Relaxed point defects in FeZn3Ba4La8O20 (P-42m)

Each is one defect in a periodic cell, named by the atoms that it adds and removes. Nearby atoms may have rearranged, and its site needn't be the most stable one. Unless it was free, the lattice is the bulk crystal's, which may come from another functional.

One Zn vacancy (Ba8Fe2La16O40Zn5, net moment 10 μB), relaxed in r2SCAN+U:
71
Lattice="6.9008 6.9008 0 -6.9008 6.9008 0 0 13.8015 11.6466" pbc="T T T"
Fe 0 0 0
Ba 0 3.447 0
Ba -3.453 6.901 0
Fe 0 6.901 0
Ba 3.453 6.901 0
Ba 0 10.354 0
Zn 3.45 10.351 0.03
O -5.903 7.899 1.229
O -0.998 12.804 1.229
O 2.426 4.474 1.307
O -0.982 5.919 1.267
O 0.982 7.883 1.267
O -2.426 9.327 1.307
O 4.45 9.351 1.393
O 2.451 11.351 1.393
O -0.014 3.484 2.888
O -3.417 6.887 2.888
O 3.417 6.915 2.888
La 2.248 9.149 2.921
La -4.64 9.162 2.88
O 0.014 10.318 2.888
La -2.261 11.54 2.88
La 4.652 11.553 2.921
La 1.219 5.682 2.963
La -1.219 8.12 2.963
La 1.182 12.619 3.003
La -1.182 14.984 3.003
O -1.033 12.768 4.251
O 1.033 14.835 4.251
O 0.994 7.895 4.446
O 5.907 12.808 4.446
O -2.459 9.36 4.455
O -4.442 11.342 4.455
O 2.448 11.353 4.5
O -2.448 16.25 4.5
Zn 0 6.901 5.823
Zn -3.45 10.351 5.804
Ba 0 10.518 5.823
Ba -3.284 13.802 5.823
Ba 3.284 13.802 5.823
Ba 0 17.085 5.823
Zn -3.45 17.252 5.843
O -2.448 11.353 7.147
O 2.448 16.25 7.147
O 5.907 14.795 7.2
O -4.442 16.261 7.192
O -2.459 18.243 7.192
O 0.994 19.708 7.2
O 1.033 12.768 7.395
O -1.033 14.835 7.395
La -1.182 12.619 8.643
La 1.182 14.984 8.643
La 4.652 16.05 8.726
La 2.248 18.454 8.726
La -1.219 19.483 8.683
La 1.219 21.921 8.683
La -2.261 16.063 8.767
O 0.014 17.286 8.759
La -4.64 18.441 8.767
O -3.417 20.716 8.759
O 3.417 20.688 8.759
O -0.014 24.119 8.759
O 2.451 16.252 10.253
O -2.426 18.276 10.34
O 4.45 18.252 10.253
O 2.426 23.129 10.34
O -0.998 14.799 10.418
O -5.903 19.704 10.418
O 0.982 19.72 10.38
O -0.982 21.684 10.38
Zn 3.45 17.252 11.616
